Relaxed structures from a DFT study of the fcc Ir(111) / 4 atomic planes of rock-salt TaC(001) / fcc Ir(111) junction

They can include metastable forms and reference structures, such as a clean host or a free molecule. Learned potentials proposed many of the starting structures, and made any amorphous part.

The stack (C40Ir150Ta40), relaxed in r2SCAN under constraints:
230
Lattice="9.8609 0 0 0.2514 9.856 0 0 0 43" pbc="T T F"
Ir 8.32 0.42 6.5
Ir 1.105 1.077 6.5
Ir 3.752 1.735 6.5
Ir 6.398 2.392 6.5
Ir 9.044 3.049 6.5
Ir 1.83 3.706 6.5
Ir 4.476 4.363 6.5
Ir 7.123 5.02 6.5
Ir 9.769 5.677 6.5
Ir 2.554 6.334 6.5
Ir 5.201 6.991 6.5
Ir 7.847 7.648 6.5
Ir 0.632 8.305 6.5
Ir 3.279 8.962 6.5
Ir 5.925 9.619 6.5
Ir 4.155 0.205 8.713
Ir 6.801 0.862 8.713
Ir 9.447 1.519 8.713
Ir 2.233 2.176 8.713
Ir 4.879 2.833 8.713
Ir 7.525 3.49 8.713
Ir 0.311 4.147 8.713
Ir 2.957 4.804 8.713
Ir 5.603 5.461 8.713
Ir 8.25 6.119 8.713
Ir 1.035 6.776 8.713
Ir 3.682 7.433 8.713
Ir 6.328 8.09 8.713
Ir 8.974 8.747 8.713
Ir 1.76 9.404 8.713
Ir 2.631 0.637 10.938
Ir 5.264 1.297 10.877
Ir 7.943 1.954 10.893
Ir 0.726 2.624 10.91
Ir 3.356 3.276 10.928
Ir 5.99 3.925 10.868
Ir 8.674 4.591 10.895
Ir 1.451 5.254 10.92
Ir 4.078 5.908 10.929
Ir 6.721 6.554 10.871
Ir 9.407 7.226 10.894
Ir 4.791 8.527 10.909
Ir 7.457 9.185 10.88
Ir 0.263 9.853 10.909
Ir 2.162 7.872 10.954
Ir 6.381 2.415 13.022
Ir 7.116 5.019 13.021
Ir 7.867 7.634 13.013
Ir 8.356 0.411 13.081
Ir 1.117 1.112 13.145
Ir 9.085 3.051 13.109
Ir 1.842 3.723 13.148
Ir 9.819 5.7 13.113
Ir 5.221 6.998 13.123
Ir 5.914 9.643 13.051
Ir 3.782 1.726 13.175
Ir 4.515 4.363 13.156
Ir 2.572 6.342 13.191
Ir 0.654 8.352 13.185
Ir 3.293 8.96 13.212
Ir 6.786 0.891 15.126
Ir 7.512 3.498 15.126
Ir 8.259 6.111 15.134
Ir 6.359 8.117 15.197
Ir 2.178 2.222 15.33
Ir 2.925 4.786 15.348
Ir 8.889 8.735 15.319
Ir 4.187 0.112 15.532
Ir 9.326 1.548 15.523
Ir 4.915 2.819 15.51
Ir 0.272 4.201 15.546
Ir 5.741 5.487 15.469
Ir 3.746 7.292 15.546
Ir 1.684 9.536 15.506
Ir 0.991 6.885 15.571
C 7.74 8.488 17.549
C 8.561 1.585 17.585
C 5.58 2.584 17.588
C 9.607 4.514 17.639
C 6.63 5.518 17.566
Ta 5.697 7.451 17.649
C 1.611 0.562 17.667
Ta 6.493 0.565 17.716
Ta 3.567 1.635 17.686
Ta 0.734 2.562 17.71
Ta 4.589 4.518 17.686
Ta 1.738 5.465 17.727
C 3.71 6.55 17.668
Ta 8.706 6.559 17.661
C 0.816 7.451 17.685
Ta 2.801 8.504 17.712
C 4.773 9.508 17.653
Ta 9.765 9.506 17.681
C 2.656 3.554 17.798
Ta 7.605 3.569 17.76
C 6.537 0.605 19.859
C 3.6 1.585 19.92
Ta 8.533 1.582 19.893
C 0.667 2.562 19.929
Ta 5.599 2.572 19.899
C 7.593 3.552 19.89
C 4.66 4.546 19.907
Ta 9.592 4.535 19.929
C 1.731 5.525 19.936
Ta 6.649 5.529 19.899
C 8.657 6.502 19.878
Ta 0.801 7.478 19.947
C 5.725 7.503 19.877
C 2.792 8.482 19.922
Ta 7.725 8.477 19.892
Ta 4.787 9.481 19.913
C 9.719 9.461 19.893
Ta 1.598 0.579 20.01
Ta 2.668 3.567 20.037
Ta 3.732 6.532 19.952
Ta 6.531 0.584 22.032
C 8.532 1.59 22.139
C 5.598 2.566 22.148
Ta 7.601 3.572 22.057
C 6.658 5.525 22.147
Ta 8.65 6.529 22.12
Ta 5.718 7.475 22.117
C 7.719 8.482 22.133
Ta 9.719 9.473 22.139
C 1.606 0.6 22.178
Ta 3.6 1.58 22.169
Ta 0.666 2.57 22.175
C 2.662 3.547 22.209
Ta 4.663 4.527 22.155
C 9.592 4.547 22.174
Ta 1.725 5.531 22.177
C 3.725 6.505 22.192
C 0.793 7.506 22.19
Ta 2.801 8.479 22.17
C 4.79 9.461 22.162
Ta 1.594 0.581 24.309
C 6.543 0.596 24.27
Ta 7.713 8.542 24.341
Ta 8.466 1.59 24.358
Ta 5.633 2.517 24.382
Ta 2.706 3.585 24.351
C 7.588 3.589 24.401
C 4.678 4.499 24.416
Ta 9.546 4.5 24.386
Ta 6.649 5.501 24.357
Ta 3.755 6.556 24.42
C 8.634 6.556 24.383
Ta 0.744 7.447 24.409
C 5.741 7.456 24.4
Ta 4.862 9.489 24.382
C 9.705 9.493 24.428
C 3.62 1.566 24.481
C 0.639 2.565 24.481
C 1.709 5.518 24.521
C 2.821 8.488 24.503
Ir 9.739 2.606 26.544
Ir 5.019 4.042 26.537
Ir 5.71 6.719 26.522
Ir 8.466 7.124 26.496
Ir 9.184 9.809 26.522
Ir 4.289 1.334 26.558
Ir 7.772 4.476 26.564
Ir 3.715 8.523 26.601
Ir 7.027 1.934 26.738
Ir 0.571 5.276 26.742
Ir 6.531 9.226 26.72
Ir 1.693 0.657 26.942
Ir 2.419 3.263 26.942
Ir 3.1 5.894 26.875
Ir 1.198 7.9 26.934
Ir 7.363 0.432 28.919
Ir 5.423 2.429 28.893
Ir 8.088 3.043 28.923
Ir 6.163 5.051 28.856
Ir 8.803 5.658 28.881
Ir 4.236 7.013 28.946
Ir 6.885 7.669 28.877
Ir 4.941 9.648 28.912
Ir 0.12 1.103 28.958
Ir 2.824 1.74 29.046
Ir 0.85 3.744 28.985
Ir 3.543 4.367 29.018
Ir 9.499 8.31 28.955
Ir 2.34 8.992 29.048
Ir 1.59 6.377 29.055
Ir 5.849 0.879 31.14
Ir 6.574 3.517 31.13
Ir 7.294 6.139 31.114
Ir 5.379 8.103 31.14
Ir 8.005 8.757 31.148
Ir 3.215 0.23 31.2
Ir 8.479 1.531 31.158
Ir 1.262 2.201 31.174
Ir 3.941 2.857 31.191
Ir 9.194 4.158 31.158
Ir 2 4.826 31.188
Ir 4.666 5.484 31.159
Ir 9.911 6.784 31.174
Ir 2.736 7.456 31.197
Ir 0.783 9.42 31.173
Ir 8.894 0.007 33.355
Ir 1.68 0.664 33.355
Ir 4.326 1.321 33.355
Ir 6.972 1.978 33.355
Ir 9.619 2.635 33.355
Ir 2.404 3.292 33.355
Ir 5.051 3.949 33.355
Ir 7.697 4.606 33.355
Ir 0.482 5.263 33.355
Ir 3.129 5.92 33.355
Ir 5.775 6.577 33.355
Ir 8.421 7.234 33.355
Ir 1.207 7.891 33.355
Ir 3.853 8.549 33.355
Ir 6.499 9.206 33.355
Ir 7.375 0.448 35.568
Ir 0.161 1.105 35.568
Ir 2.807 1.762 35.568
Ir 5.453 2.419 35.568
Ir 8.1 3.077 35.568
Ir 0.885 3.734 35.568
Ir 3.531 4.391 35.568
Ir 6.178 5.048 35.568
Ir 8.824 5.705 35.568
Ir 1.61 6.362 35.568
Ir 4.256 7.019 35.568
Ir 6.902 7.676 35.568
Ir 9.549 8.333 35.568
Ir 2.334 8.99 35.568
Ir 4.98 9.647 35.568

The stack (C40Ir150Ta40), relaxed in r2SCAN under constraints:
230
Lattice="9.8609 0 0 0.2514 9.856 0 0 0 43" pbc="T T F"
Ir 8.32 0.42 6.5
Ir 1.105 1.077 6.5
Ir 3.752 1.735 6.5
Ir 6.398 2.392 6.5
Ir 9.044 3.049 6.5
Ir 1.83 3.706 6.5
Ir 4.476 4.363 6.5
Ir 7.123 5.02 6.5
Ir 9.769 5.677 6.5
Ir 2.554 6.334 6.5
Ir 5.201 6.991 6.5
Ir 7.847 7.648 6.5
Ir 0.632 8.305 6.5
Ir 3.279 8.962 6.5
Ir 5.925 9.619 6.5
Ir 4.155 0.205 8.713
Ir 6.801 0.862 8.713
Ir 9.447 1.519 8.713
Ir 2.233 2.176 8.713
Ir 4.879 2.833 8.713
Ir 7.525 3.49 8.713
Ir 0.311 4.147 8.713
Ir 2.957 4.804 8.713
Ir 5.603 5.461 8.713
Ir 8.25 6.119 8.713
Ir 1.035 6.776 8.713
Ir 3.682 7.433 8.713
Ir 6.328 8.09 8.713
Ir 8.974 8.747 8.713
Ir 1.76 9.404 8.713
Ir 2.624 0.64 10.87
Ir 5.31 1.312 10.894
Ir 0.695 2.613 10.912
Ir 3.359 3.272 10.878
Ir 6.03 3.94 10.908
Ir 8.647 4.58 10.94
Ir 1.419 5.239 10.88
Ir 4.097 5.897 10.892
Ir 6.743 6.567 10.909
Ir 9.372 7.217 10.928
Ir 2.146 7.868 10.868
Ir 4.829 8.533 10.896
Ir 7.469 9.196 10.919
Ir 10.095 9.85 10.93
Ir 7.929 1.958 10.952
Ir 3.767 1.722 13.01
Ir 2.536 6.358 13.024
Ir 3.268 8.963 13.022
Ir 1.126 1.084 13.13
Ir 1.817 3.728 13.058
Ir 4.51 4.356 13.072
Ir 5.237 6.993 13.107
Ir 7.856 7.666 13.149
Ir 5.974 9.641 13.113
Ir 8.335 0.43 13.188
Ir 6.42 2.44 13.173
Ir 9.057 3.045 13.216
Ir 7.131 5.056 13.15
Ir 9.795 5.669 13.177
Ir 0.669 8.304 13.158
Ir 4.161 0.199 15.132
Ir 2.944 4.83 15.131
Ir 3.667 7.439 15.128
Ir 2.277 2.204 15.209
Ir 4.809 2.82 15.286
Ir 8.19 6.167 15.339
Ir 8.935 8.728 15.346
Ir 9.511 1.374 15.541
Ir 7.447 3.627 15.521
Ir 0.347 4.046 15.535
Ir 5.476 5.486 15.516
Ir 1.066 6.754 15.505
Ir 6.282 8.138 15.543
Ir 1.895 9.424 15.477
Ir 6.763 0.964 15.556
C 3.61 2.548 17.565
C 0.65 3.571 17.649
C 4.689 5.502 17.595
C 1.71 6.502 17.595
C 5.735 8.432 17.639
C 2.758 9.431 17.562
Ta 4.591 0.617 17.654
C 9.45 0.611 17.652
Ta 1.58 1.518 17.654
C 6.551 1.512 17.679
Ta 8.524 2.552 17.711
Ta 5.633 3.561 17.674
Ta 2.623 4.49 17.714
C 7.597 4.474 17.661
Ta 9.566 5.551 17.69
Ta 6.715 6.482 17.712
Ta 0.721 8.435 17.687
Ta 7.72 9.384 17.719
Ta 3.724 7.478 17.762
C 8.646 7.469 17.792
C 4.534 0.562 19.871
Ta 9.467 0.584 19.927
C 1.604 1.563 19.852
Ta 3.602 2.544 19.889
C 8.53 2.542 19.91
Ta 0.665 3.542 19.902
C 5.595 3.523 19.897
C 2.666 4.518 19.877
Ta 4.665 5.498 19.908
C 9.586 5.499 19.915
Ta 1.72 6.487 19.918
C 6.656 6.477 19.927
C 3.724 7.465 19.898
Ta 5.726 8.445 19.946
C 0.788 8.46 19.902
Ta 2.788 9.443 19.883
C 7.72 9.437 19.932
Ta 6.532 1.538 19.979
Ta 7.585 4.502 19.993
Ta 8.647 7.475 20.007
Ta 4.528 0.578 22.116
Ta 1.607 1.547 22.054
C 3.598 2.546 22.134
Ta 8.534 2.536 22.143
C 0.668 3.524 22.146
Ta 2.669 4.521 22.068
Ta 3.722 7.485 22.083
Ta 0.787 8.439 22.133
C 2.785 9.442 22.129
C 9.466 0.563 22.159
C 6.529 1.557 22.164
Ta 5.59 3.525 22.154
C 7.588 4.505 22.184
C 4.659 5.5 22.165
Ta 9.589 5.481 22.16
C 1.724 6.481 22.151
Ta 6.652 6.478 22.173
C 8.65 7.46 22.209
C 5.72 8.46 22.19
Ta 7.717 9.436 22.178
Ta 6.531 1.545 24.299
C 1.608 1.554 24.268
Ta 7.631 4.533 24.349
Ta 2.785 9.495 24.343
C 4.52 0.59 24.423
Ta 9.533 0.587 24.375
Ta 3.539 2.541 24.35
Ta 0.687 3.471 24.371
C 2.657 4.549 24.401
Ta 4.621 5.461 24.388
C 9.604 5.451 24.412
Ta 1.73 6.472 24.35
C 3.703 7.511 24.383
Ta 8.674 7.505 24.407
C 0.804 8.412 24.41
Ta 5.663 8.405 24.406
C 8.544 2.521 24.466
C 5.565 3.521 24.467
C 6.645 6.475 24.495
C 7.748 9.448 24.499
Ir 3.969 0.883 26.518
Ir 4.776 3.535 26.547
Ir 9.904 4.975 26.526
Ir 2.805 5.393 26.539
Ir 0.741 7.646 26.521
Ir 3.487 8.057 26.506
Ir 9.186 2.267 26.556
Ir 8.608 9.453 26.584
Ir 1.317 0.292 26.716
Ir 2.061 2.853 26.723
Ir 5.44 6.2 26.779
Ir 6.584 1.581 26.934
Ir 7.308 4.191 26.93
Ir 7.973 6.816 26.85
Ir 6.091 8.821 26.93
Ir 1.194 5.975 28.845
Ir 9.583 0.717 28.903
Ir 2.395 1.355 28.912
Ir 0.456 3.352 28.884
Ir 3.12 3.964 28.911
Ir 3.831 6.581 28.889
Ir 9.125 7.937 28.931
Ir 1.916 8.59 28.874
Ir 4.529 9.235 28.949
Ir 6.984 0.057 29.039
Ir 5.014 2.027 28.955
Ir 7.715 2.663 29.038
Ir 5.742 4.665 28.99
Ir 8.434 5.293 29.003
Ir 6.485 7.298 29.052
Ir 0.88 1.803 31.133
Ir 1.604 4.44 31.121
Ir 9.556 6.407 31.149
Ir 2.323 7.062 31.11
Ir 0.408 9.026 31.131
Ir 3.034 9.681 31.142
Ir 5.423 0.487 31.165
Ir 8.106 1.153 31.194
Ir 3.509 2.453 31.153
Ir 6.154 3.123 31.17
Ir 8.833 3.782 31.181
Ir 4.222 5.08 31.154
Ir 6.893 5.748 31.184
Ir 4.942 7.709 31.168
Ir 7.628 8.38 31.192
Ir 1.278 0.273 33.348
Ir 3.924 0.93 33.348
Ir 6.571 1.588 33.348
Ir 9.217 2.245 33.348
Ir 2.003 2.902 33.348
Ir 4.649 3.559 33.348
Ir 7.295 4.216 33.348
Ir 9.942 4.873 33.348
Ir 2.727 5.53 33.348
Ir 5.373 6.187 33.348
Ir 8.02 6.844 33.348
Ir 0.805 7.501 33.348
Ir 3.451 8.158 33.348
Ir 6.098 8.815 33.348
Ir 8.744 9.472 33.348
Ir 6.974 0.058 35.561
Ir 9.62 0.715 35.561
Ir 2.405 1.372 35.561
Ir 5.052 2.029 35.561
Ir 7.698 2.686 35.561
Ir 0.483 3.343 35.561
Ir 3.13 4 35.561
Ir 5.776 4.657 35.561
Ir 8.422 5.314 35.561
Ir 1.208 5.972 35.561
Ir 3.854 6.629 35.561
Ir 6.5 7.286 35.561
Ir 9.147 7.943 35.561
Ir 1.932 8.6 35.561
Ir 4.579 9.257 35.561

The stack (C40Ir150Ta40), relaxed in r2SCAN under constraints:
230
Lattice="9.8609 0 0 0.2514 9.856 0 0 0 43" pbc="T T F"
Ir 8.32 0.42 6.5
Ir 1.105 1.077 6.5
Ir 3.752 1.735 6.5
Ir 6.398 2.392 6.5
Ir 9.044 3.049 6.5
Ir 1.83 3.706 6.5
Ir 4.476 4.363 6.5
Ir 7.123 5.02 6.5
Ir 9.769 5.677 6.5
Ir 2.554 6.334 6.5
Ir 5.201 6.991 6.5
Ir 7.847 7.648 6.5
Ir 0.632 8.305 6.5
Ir 3.279 8.962 6.5
Ir 5.925 9.619 6.5
Ir 4.155 0.205 8.713
Ir 6.801 0.862 8.713
Ir 9.447 1.519 8.713
Ir 2.233 2.176 8.713
Ir 4.879 2.833 8.713
Ir 7.525 3.49 8.713
Ir 0.311 4.147 8.713
Ir 2.957 4.804 8.713
Ir 5.603 5.461 8.713
Ir 8.25 6.119 8.713
Ir 1.035 6.776 8.713
Ir 3.682 7.433 8.713
Ir 6.328 8.09 8.713
Ir 8.974 8.747 8.713
Ir 1.76 9.404 8.713
Ir 2.647 0.653 10.909
Ir 5.277 1.304 10.928
Ir 7.912 1.954 10.868
Ir 0.734 2.62 10.896
Ir 3.374 3.282 10.919
Ir 6 3.937 10.93
Ir 8.641 4.583 10.87
Ir 1.467 5.254 10.894
Ir 6.712 6.556 10.911
Ir 9.377 7.214 10.878
Ir 2.186 7.882 10.908
Ir 4.803 8.522 10.94
Ir 7.437 9.181 10.879
Ir 0.254 9.839 10.892
Ir 4.085 5.901 10.952
Ir 8.302 0.444 13.024
Ir 9.035 3.049 13.022
Ir 9.785 5.665 13.01
Ir 1.143 1.079 13.108
Ir 3.762 1.752 13.15
Ir 1.879 3.728 13.113
Ir 7.143 5.026 13.128
Ir 7.834 7.67 13.057
Ir 0.666 8.298 13.074
Ir 3.288 8.998 13.15
Ir 6.435 2.39 13.158
Ir 4.492 4.372 13.189
Ir 2.576 6.382 13.175
Ir 5.213 6.987 13.215
Ir 5.952 9.611 13.176
Ir 9.434 1.525 15.128
Ir 0.318 4.141 15.132
Ir 8.961 8.771 15.132
Ir 8.292 6.145 15.204
Ir 4.096 0.254 15.337
Ir 4.842 2.813 15.348
Ir 0.963 6.762 15.291
Ir 6.834 0.841 15.505
Ir 2.188 2.225 15.545
Ir 7.662 3.51 15.475
Ir 5.669 5.316 15.542
Ir 3.604 7.57 15.521
Ir 6.364 7.989 15.53
Ir 1.633 9.429 15.519
Ir 2.92 4.908 15.558
C 7.484 0.592 17.593
C 1.648 2.523 17.642
C 8.532 3.522 17.563
C 9.638 6.495 17.571
C 6.677 7.518 17.646
C 0.854 9.449 17.596
Ta 2.629 0.571 17.711
Ta 6.495 2.526 17.686
Ta 3.633 3.475 17.722
Ta 0.756 4.566 17.652
C 5.614 4.558 17.651
C 2.716 5.459 17.68
Ta 7.606 5.465 17.654
Ta 4.691 6.501 17.712
Ta 1.799 7.508 17.675
C 3.762 8.421 17.66
Ta 8.65 8.437 17.717
Ta 5.731 9.497 17.687
C 4.559 1.56 17.792
Ta 9.5 1.571 17.764
C 2.569 0.568 19.929
Ta 7.495 0.581 19.918
C 9.499 1.557 19.899
Ta 1.638 2.536 19.945
C 6.563 2.552 19.904
C 3.634 3.527 19.935
Ta 8.565 3.535 19.883
C 0.7 4.509 19.873
Ta 5.633 4.531 19.928
C 7.63 5.51 19.855
C 4.695 6.488 19.909
Ta 9.628 6.49 19.89
C 1.759 7.47 19.897
Ta 6.691 7.489 19.904
C 8.692 8.465 19.877
Ta 0.83 9.446 19.908
C 5.751 9.447 19.912
Ta 4.561 1.565 20.008
Ta 2.696 5.483 19.979
Ta 3.75 8.447 19.997
C 7.501 0.573 22.146
Ta 9.5 1.582 22.082
Ta 6.564 2.533 22.141
C 8.561 3.533 22.142
Ta 0.692 4.526 22.121
Ta 7.636 5.491 22.059
Ta 4.7 6.482 22.141
C 9.624 6.492 22.143
C 6.695 7.47 22.136
Ta 8.695 8.466 22.061
Ta 2.564 0.569 22.176
C 4.563 1.551 22.21
C 1.633 2.551 22.193
Ta 3.628 3.522 22.181
C 5.631 4.509 22.154
C 2.694 5.504 22.166
Ta 1.752 7.468 22.152
C 3.752 8.452 22.18
C 0.823 9.446 22.163
Ta 5.755 9.434 22.159
Ta 7.517 0.557 24.336
Ta 2.676 5.487 24.304
C 7.635 5.498 24.283
Ta 6.721 7.422 24.34
Ta 3.788 8.477 24.332
Ta 4.594 1.596 24.408
C 9.479 1.6 24.385
Ta 1.578 2.496 24.417
C 6.581 2.5 24.403
Ta 8.569 3.582 24.378
C 0.685 4.538 24.423
Ta 5.697 4.542 24.359
Ta 9.571 6.495 24.37
C 8.684 8.493 24.407
Ta 0.782 9.405 24.384
C 5.77 9.399 24.413
C 2.547 0.566 24.511
C 3.667 3.54 24.514
C 4.71 6.472 24.466
C 1.736 7.469 24.46
Ir 6.562 1.754 26.504
Ir 9.33 2.151 26.515
Ir 0.168 4.854 26.535
Ir 5.378 6.248 26.537
Ir 6.131 8.928 26.516
Ir 4.587 3.596 26.596
Ir 0.989 7.533 26.551
Ir 8.85 9.369 26.554
Ir 1.462 0.345 26.713
Ir 7.295 4.305 26.701
Ir 8.037 6.862 26.723
Ir 3.985 0.949 26.881
Ir 2.067 2.962 26.922
Ir 2.787 5.573 26.934
Ir 3.526 8.188 26.932
Ir 8.179 1.16 28.833
Ir 5.556 0.551 28.926
Ir 6.253 3.178 28.9
Ir 8.908 3.79 28.87
Ir 6.976 5.79 28.919
Ir 9.647 6.42 28.89
Ir 5.092 7.754 28.949
Ir 7.702 8.41 28.886
Ir 0.508 9.06 28.893
Ir 0.947 1.835 28.968
Ir 3.625 2.476 29.02
Ir 1.659 4.483 29.033
Ir 4.354 5.106 28.964
Ir 2.382 7.094 29.032
Ir 3.127 9.701 29.046
Ir 7.055 0.08 31.119
Ir 9.679 0.734 31.135
Ir 7.769 2.7 31.112
Ir 8.491 5.334 31.127
Ir 6.587 7.315 31.143
Ir 9.216 7.97 31.125
Ir 2.47 1.39 31.182
Ir 5.154 2.062 31.161
Ir 0.536 3.358 31.165
Ir 3.211 4.018 31.173
Ir 5.863 4.687 31.155
Ir 1.263 5.99 31.189
Ir 3.944 6.651 31.164
Ir 1.989 8.616 31.187
Ir 4.676 9.286 31.168
Ir 1.351 0.296 33.345
Ir 3.997 0.953 33.345
Ir 6.644 1.61 33.345
Ir 9.29 2.267 33.345
Ir 2.075 2.924 33.345
Ir 4.722 3.581 33.345
Ir 7.368 4.238 33.345
Ir 0.154 4.896 33.345
Ir 2.8 5.553 33.345
Ir 5.446 6.21 33.345
Ir 8.093 6.867 33.345
Ir 0.878 7.524 33.345
Ir 3.524 8.181 33.345
Ir 6.171 8.838 33.345
Ir 8.817 9.495 33.345
Ir 5.516 0.512 35.558
Ir 8.163 1.169 35.558
Ir 0.948 1.826 35.558
Ir 3.595 2.483 35.558
Ir 6.241 3.14 35.558
Ir 8.887 3.797 35.558
Ir 1.673 4.454 35.558
Ir 4.319 5.111 35.558
Ir 6.965 5.768 35.558
Ir 9.612 6.425 35.558
Ir 2.397 7.082 35.558
Ir 5.043 7.739 35.558
Ir 7.69 8.396 35.558
Ir 0.475 9.053 35.558
Ir 3.122 9.71 35.558

The stack (C40Ir145Ta40), relaxed in r2SCAN under constraints:
225
Lattice="9.8609 0 0 0.2514 9.856 0 0 0 43" pbc="T T F"
Ir 8.32 0.42 6.5
Ir 1.105 1.077 6.5
Ir 3.752 1.735 6.5
Ir 6.398 2.392 6.5
Ir 9.044 3.049 6.5
Ir 1.83 3.706 6.5
Ir 4.476 4.363 6.5
Ir 7.123 5.02 6.5
Ir 9.769 5.677 6.5
Ir 2.554 6.334 6.5
Ir 5.201 6.991 6.5
Ir 7.847 7.648 6.5
Ir 0.632 8.305 6.5
Ir 3.279 8.962 6.5
Ir 5.925 9.619 6.5
Ir 4.155 0.205 8.713
Ir 6.801 0.862 8.713
Ir 9.447 1.519 8.713
Ir 2.233 2.176 8.713
Ir 4.879 2.833 8.713
Ir 7.525 3.49 8.713
Ir 0.311 4.147 8.713
Ir 2.957 4.804 8.713
Ir 5.603 5.461 8.713
Ir 8.25 6.119 8.713
Ir 1.035 6.776 8.713
Ir 3.682 7.433 8.713
Ir 6.328 8.09 8.713
Ir 8.974 8.747 8.713
Ir 1.76 9.404 8.713
Ir 2.63 0.646 10.908
Ir 5.255 1.314 10.874
Ir 7.935 1.955 10.912
Ir 0.719 2.615 10.942
Ir 3.355 3.28 10.898
Ir 5.997 3.921 10.875
Ir 8.66 4.592 10.904
Ir 1.442 5.244 10.935
Ir 4.085 5.92 10.884
Ir 6.735 6.54 10.876
Ir 9.385 7.229 10.924
Ir 2.158 7.869 10.913
Ir 4.789 8.557 10.887
Ir 7.465 9.179 10.896
Ir 10.106 9.849 10.939
Ir 6.41 2.396 13.011
Ir 7.124 5.005 13.035
Ir 5.239 7.048 13.016
Ir 5.945 9.646 13.002
Ir 8.36 0.398 13.147
Ir 3.781 1.763 13.128
Ir 4.524 4.411 13.097
Ir 9.759 5.664 13.142
Ir 2.604 6.331 13.13
Ir 7.854 7.613 13.122
Ir 3.288 8.965 13.149
Ir 1.13 1.085 13.189
Ir 9.092 3.041 13.172
Ir 1.876 3.724 13.17
Ir 0.626 8.294 13.175
Ir 2.849 0.582 15.34
Ir 9.402 1.565 15.342
Ir 3.775 3.345 15.332
Ir 0.479 4.372 15.324
Ir 7.863 5.81 15.329
Ir 4.661 6.168 15.314
Ir 2.12 7.64 15.321
Ir 8.741 8.646 15.34
Ir 6.709 2.554 15.45
Ir 5.888 9.439 15.455
Ta 4.698 1.55 17.241
Ta 1.745 2.547 17.206
Ta 5.735 4.5 17.198
Ta 2.794 5.494 17.19
Ta 9.765 6.506 17.219
Ta 6.781 7.493 17.21
Ta 3.914 8.469 17.219
Ta 0.944 9.464 17.219
Ta 7.577 0.586 17.261
Ta 8.629 3.517 17.25
C 0.801 4.517 17.313
C 7.724 5.516 17.337
C 4.811 6.479 17.333
C 1.886 7.484 17.316
C 2.693 0.582 17.361
C 9.599 1.561 17.356
C 3.738 3.518 17.36
C 8.804 8.481 17.355
C 6.66 2.541 17.476
C 5.87 9.45 17.488
C 2.803 5.507 19.447
C 9.735 6.493 19.449
Ta 2.688 0.572 19.516
C 7.612 0.574 19.515
C 4.673 1.563 19.513
Ta 9.612 1.569 19.519
C 1.744 2.549 19.452
Ta 3.738 3.53 19.547
C 8.668 3.533 19.485
Ta 0.807 4.523 19.486
C 5.736 4.522 19.48
Ta 7.73 5.505 19.496
Ta 4.801 6.491 19.549
Ta 1.882 7.479 19.476
C 6.802 7.472 19.479
C 3.864 8.461 19.486
Ta 8.791 8.458 19.504
C 0.934 9.449 19.464
Ta 6.659 2.548 19.567
Ta 5.859 9.451 19.583
C 9.605 1.561 21.737
Ta 1.74 2.56 21.726
C 3.746 3.543 21.744
Ta 8.675 3.53 21.719
C 0.809 4.525 21.721
Ta 2.8 5.51 21.725
C 7.737 5.504 21.743
C 4.798 6.487 21.734
Ta 9.732 6.495 21.686
C 1.869 7.482 21.73
C 8.8 8.461 21.745
Ta 0.942 9.459 21.734
C 2.681 0.585 21.766
Ta 7.609 0.56 21.773
Ta 4.672 1.559 21.786
C 6.674 2.545 21.786
Ta 5.744 4.522 21.757
Ta 6.796 7.465 21.751
Ta 3.864 8.466 21.769
C 5.859 9.437 21.801
Ta 9.627 1.593 23.903
Ta 3.715 3.512 23.885
Ta 0.793 4.555 23.908
Ta 7.767 5.49 23.943
Ta 4.815 6.498 23.865
Ta 1.824 7.447 23.932
Ta 8.78 8.413 23.937
Ta 2.654 0.539 23.98
C 7.628 0.531 24.019
C 1.739 2.584 24.006
Ta 6.709 2.59 23.967
C 2.793 5.51 24.049
C 9.732 6.506 24.018
C 6.801 7.448 24.047
C 0.919 9.49 23.993
Ta 5.89 9.484 23.98
C 4.695 1.573 24.142
C 8.682 3.503 24.057
C 5.751 4.524 24.079
C 3.835 8.45 24.11
Ir 0.658 0.329 26.082
Ir 8.499 2.556 26.146
Ir 1.35 3.016 26.117
Ir 2.131 5.686 26.123
Ir 7.301 7.097 26.146
Ir 8 9.799 26.102
Ir 6.499 4.411 26.154
Ir 10.049 7.6 26.209
Ir 2.893 8.349 26.196
Ir 5.749 1.73 26.278
Ir 9.308 5.063 26.283
Ir 3.236 1.135 26.469
Ir 3.958 3.746 26.512
Ir 4.699 6.364 26.514
Ir 5.409 8.97 26.502
Ir 8.913 0.913 28.413
Ir 8.443 8.145 28.442
Ir 6.284 0.245 28.54
Ir 1.67 1.528 28.509
Ir 6.977 2.874 28.473
Ir 9.64 3.525 28.456
Ir 2.391 4.18 28.522
Ir 7.702 5.514 28.469
Ir 0.507 6.139 28.485
Ir 3.127 6.829 28.537
Ir 1.226 8.748 28.451
Ir 4.361 2.23 28.623
Ir 5.107 4.834 28.608
Ir 5.833 7.45 28.606
Ir 3.856 9.459 28.6
Ir 2.077 0.016 30.735
Ir 7.413 1.342 30.709
Ir 0.174 1.998 30.697
Ir 2.807 2.648 30.74
Ir 8.128 3.964 30.703
Ir 0.896 4.619 30.715
Ir 3.539 5.285 30.735
Ir 8.854 6.601 30.702
Ir 1.618 7.246 30.723
Ir 4.273 7.916 30.747
Ir 6.945 8.576 30.74
Ir 9.576 9.233 30.684
Ir 4.759 0.687 30.759
Ir 5.492 3.318 30.765
Ir 6.218 5.944 30.764
Ir 0.588 0.467 32.92
Ir 3.234 1.124 32.92
Ir 5.88 1.781 32.92
Ir 8.527 2.438 32.92
Ir 1.312 3.095 32.92
Ir 3.958 3.753 32.92
Ir 6.605 4.41 32.92
Ir 9.251 5.067 32.92
Ir 2.037 5.724 32.92
Ir 4.683 6.381 32.92
Ir 7.329 7.038 32.92
Ir 9.976 7.695 32.92
Ir 2.761 8.352 32.92
Ir 5.407 9.009 32.92
Ir 8.054 9.666 32.92
Ir 6.283 0.252 35.133
Ir 8.929 0.909 35.133
Ir 1.715 1.566 35.133
Ir 4.361 2.223 35.133
Ir 7.008 2.88 35.133
Ir 9.654 3.537 35.133
Ir 2.439 4.194 35.133
Ir 5.086 4.851 35.133
Ir 7.732 5.508 35.133
Ir 0.517 6.165 35.133
Ir 3.164 6.822 35.133
Ir 5.81 7.479 35.133
Ir 8.456 8.137 35.133
Ir 1.242 8.794 35.133
Ir 3.888 9.451 35.133
